Relaxed structures: Pt(001) on PbF2(111) (fluorite structure)

The metal film is strained to fit the substrate, and the learned potential PET-MAD placed it. DFT then relaxed the substrate's upper half and the film's two nearest planes, with the rest of the film rigid.

The interface (36 F, 18 Pb and 48 Pt atoms), relaxed in r2SCAN+rVV10:
102
Lattice="-4.1653 7.2146 0 -8.3307 -7.2146 0 0 0 27.4835" pbc="T T F"
F -8.332 -4.811 5.5
F -10.415 -1.204 5.5
F -6.25 -1.204 5.5
F -2.084 -1.204 5.5
F -8.332 2.404 5.5
F -4.167 2.404 5.5
Pb -8.335 -2.408 6.155
Pb -4.17 -2.408 6.155
Pb -10.418 1.199 6.155
Pb -6.252 1.199 6.155
Pb -2.087 1.2 6.155
Pb -4.17 4.807 6.155
F -6.249 -3.609 7.05
F -8.332 -0.001 7.05
F -4.167 -0.001 7.05
F -0.001 -0.001 7.05
F -6.249 3.606 7.05
F -2.084 3.606 7.05
F -8.333 -2.406 8.611
F -4.167 -2.406 8.611
F -10.416 1.201 8.611
F -6.25 1.201 8.611
F -2.085 1.201 8.611
F -4.167 4.808 8.611
Pb -6.248 -3.607 9.525
Pb -8.331 0 9.525
Pb -4.165 0 9.525
Pb 0 0 9.525
Pb -6.248 3.607 9.525
Pb -2.083 3.607 9.525
F -8.343 -4.819 10.409
F -10.377 -1.191 10.395
F -6.293 -1.243 10.354
F -2.016 -1.236 10.41
F -8.311 2.401 10.422
F -4.144 2.482 10.39
F -6.361 -3.707 12.024
F -8.292 0.026 12.031
F -4.634 0.296 11.951
F -10.425 -3.453 12.091
F -4.081 -2.296 12.125
F -12.317 -0.079 12.063
F -2.166 1.113 12.08
F -6.037 3.534 12.117
Pb -8.477 -4.934 12.824
Pb -6.149 -1.269 12.811
Pb -2.048 -1.18 12.832
Pb -8.312 2.599 12.824
Pb -10.269 -1.128 12.892
Pb -4.066 2.393 12.87
F -8.245 -2.521 13.525
F -10.39 1.344 13.531
F -6.453 1.134 13.617
F -4.078 4.922 13.593
Pt -6.467 -5.298 15.638
Pt -7.844 -2.91 15.643
Pt -2.967 -0.524 15.636
Pt -5.391 -1.695 15.666
Pt -6.829 0.675 15.659
Pt -0.593 0.716 15.692
Pt -4.325 1.889 15.716
Pt -8.212 3.144 15.687
Pt -1.945 3.094 15.733
Pt -3.348 5.563 15.653
Pt -9.24 -0.511 15.789
Pt -5.798 4.259 15.758
Pt -5.958 -3.515 17.644
Pt -8.341 -4.713 17.662
Pt -9.752 -2.323 17.688
Pt -3.52 -2.307 17.676
Pt -7.3 -1.091 17.662
Pt -11.161 0.082 17.659
Pt -4.878 0.09 17.667
Pt -8.711 1.312 17.68
Pt -2.456 1.281 17.682
Pt -6.281 2.476 17.685
Pt -3.851 3.709 17.677
Pt -5.253 6.104 17.677
Pt -6.446 -5.322 19.644
Pt -7.835 -2.918 19.644
Pt -5.405 -1.715 19.644
Pt -9.223 -0.513 19.644
Pt -2.975 -0.513 19.644
Pt -6.793 0.69 19.644
Pt -0.545 0.69 19.644
Pt -4.364 1.892 19.644
Pt -8.182 3.095 19.644
Pt -1.934 3.094 19.644
Pt -5.752 4.297 19.644
Pt -3.322 5.499 19.644
Pt -8.356 -4.721 21.607
Pt -5.926 -3.519 21.607
Pt -9.744 -2.316 21.607
Pt -3.496 -2.316 21.607
Pt -7.314 -1.114 21.607
Pt -11.132 0.089 21.607
Pt -4.884 0.088 21.607
Pt -8.703 1.291 21.607
Pt -2.455 1.291 21.607
Pt -6.273 2.493 21.607
Pt -3.843 3.696 21.607
Pt -5.231 6.101 21.607

The substrate's slab alone (36 F and 18 Pb atoms), relaxed in r2SCAN+rVV10:
54
Lattice="-4.1653 7.2146 0 -8.3307 -7.2146 0 0 0 27.4835" pbc="T T F"
F -8.332 -4.811 5.5
F -10.415 -1.204 5.5
F -6.25 -1.204 5.5
F -2.084 -1.204 5.5
F -8.332 2.404 5.5
F -4.167 2.404 5.5
Pb -8.335 -2.408 6.155
Pb -4.17 -2.408 6.155
Pb -10.418 1.199 6.155
Pb -6.252 1.199 6.155
Pb -2.087 1.2 6.155
Pb -4.17 4.807 6.155
F -6.249 -3.609 7.05
F -8.332 -0.001 7.05
F -4.167 -0.001 7.05
F -0.001 -0.001 7.05
F -6.249 3.606 7.05
F -2.084 3.606 7.05
F -8.333 -2.406 8.611
F -4.167 -2.406 8.611
F -10.416 1.201 8.611
F -6.25 1.201 8.611
F -2.085 1.201 8.611
F -4.167 4.808 8.611
Pb -6.248 -3.607 9.525
Pb -8.331 0 9.525
Pb -4.165 0 9.525
Pb 0 0 9.525
Pb -6.248 3.607 9.525
Pb -2.083 3.607 9.525
F -8.331 -4.819 10.427
F -10.415 -1.201 10.431
F -6.259 -1.213 10.432
F -8.326 2.405 10.438
F -4.166 2.408 10.434
F -2.095 -1.191 10.454
F -10.403 -3.603 12.003
F -6.257 -3.597 11.999
F -8.327 -0.013 11.997
F -4.22 0.02 11.996
F -6.242 3.594 11.996
F -4.154 7.184 12.017
Pb -8.328 -4.812 12.884
Pb -10.405 -1.208 12.9
Pb -6.247 -1.207 12.896
Pb -2.074 -1.211 12.905
Pb -8.331 2.409 12.901
Pb -4.176 2.396 12.904
F -4.158 -2.402 13.52
F -10.394 1.205 13.546
F -2.087 1.207 13.46
F -8.33 -2.398 13.57
F -6.265 1.211 13.564
F -4.164 4.79 13.556

The substrate's slab alone (36 F and 18 Pb atoms), relaxed in r2SCAN+rVV10:
54
Lattice="-4.1653 7.2146 0 -8.3307 -7.2146 0 0 0 27.4835" pbc="T T F"
F -8.332 -4.811 5.5
F -10.415 -1.204 5.5
F -6.25 -1.204 5.5
F -2.084 -1.204 5.5
F -8.332 2.404 5.5
F -4.167 2.404 5.5
Pb -8.335 -2.408 6.155
Pb -4.17 -2.408 6.155
Pb -10.418 1.199 6.155
Pb -6.252 1.199 6.155
Pb -2.087 1.2 6.155
Pb -4.17 4.807 6.155
F -6.249 -3.609 7.05
F -8.332 -0.001 7.05
F -4.167 -0.001 7.05
F -0.001 -0.001 7.05
F -6.249 3.606 7.05
F -2.084 3.606 7.05
F -8.333 -2.406 8.611
F -4.167 -2.406 8.611
F -10.416 1.201 8.611
F -6.25 1.201 8.611
F -2.085 1.201 8.611
F -4.167 4.808 8.611
Pb -6.248 -3.607 9.525
Pb -8.331 0 9.525
Pb -4.165 0 9.525
Pb 0 0 9.525
Pb -6.248 3.607 9.525
Pb -2.083 3.607 9.525
F -8.333 -4.811 10.438
F -10.415 -1.204 10.438
F -6.25 -1.204 10.438
F -2.085 -1.204 10.438
F -8.333 2.403 10.438
F -4.167 2.403 10.438
F -6.251 -3.61 11.998
F -8.334 -0.003 11.998
F -4.168 -0.003 11.998
F -0.003 -0.003 11.998
F -6.251 3.604 11.998
F -2.086 3.604 11.998
Pb -8.335 -4.812 12.892
Pb -10.417 -1.204 12.892
Pb -6.252 -1.204 12.892
Pb -2.087 -1.204 12.892
Pb -8.335 2.403 12.892
Pb -4.169 2.403 12.892
F -8.334 -2.408 13.55
F -4.169 -2.408 13.55
F -10.417 1.199 13.55
F -6.252 1.199 13.55
F -2.086 1.199 13.55
F -4.169 4.806 13.55

The strained film alone (48 Pt atoms), relaxed in r2SCAN+rVV10:
48
Lattice="-4.1653 7.2146 0 -8.3307 -7.2146 0 0 0 27.4835" pbc="T T F"
Pt -7.672 -3.252 15.812
Pt -5.243 -2.05 15.812
Pt -9.061 -0.847 15.812
Pt -2.813 -0.847 15.812
Pt -6.631 0.355 15.812
Pt -0.383 0.355 15.812
Pt -10.449 1.558 15.812
Pt -4.201 1.558 15.812
Pt -8.02 2.76 15.812
Pt -1.771 2.76 15.812
Pt -5.59 3.962 15.812
Pt -3.16 5.165 15.812
Pt -8.192 -5.055 17.771
Pt -5.762 -3.853 17.771
Pt -9.581 -2.65 17.771
Pt -3.333 -2.65 17.771
Pt -7.151 -1.448 17.771
Pt -10.969 -0.246 17.771
Pt -4.721 -0.245 17.771
Pt -8.539 0.957 17.771
Pt -2.291 0.957 17.771
Pt -6.11 2.159 17.771
Pt -3.68 3.362 17.771
Pt -5.068 5.767 17.771
Pt -7.67 -3.25 19.747
Pt -5.24 -2.048 19.747
Pt -9.058 -0.845 19.747
Pt -2.81 -0.845 19.747
Pt -6.628 0.357 19.747
Pt -0.38 0.357 19.747
Pt -10.446 1.56 19.747
Pt -4.198 1.56 19.747
Pt -8.017 2.762 19.747
Pt -1.769 2.762 19.747
Pt -5.587 3.965 19.747
Pt -3.157 5.167 19.747
Pt -8.19 -5.054 21.71
Pt -5.76 -3.851 21.71
Pt -9.579 -2.649 21.71
Pt -3.331 -2.649 21.71
Pt -7.149 -1.446 21.71
Pt -10.967 -0.244 21.71
Pt -4.719 -0.244 21.71
Pt -8.537 0.958 21.71
Pt -2.289 0.958 21.71
Pt -6.108 2.161 21.71
Pt -3.678 3.363 21.71
Pt -5.066 5.768 21.71
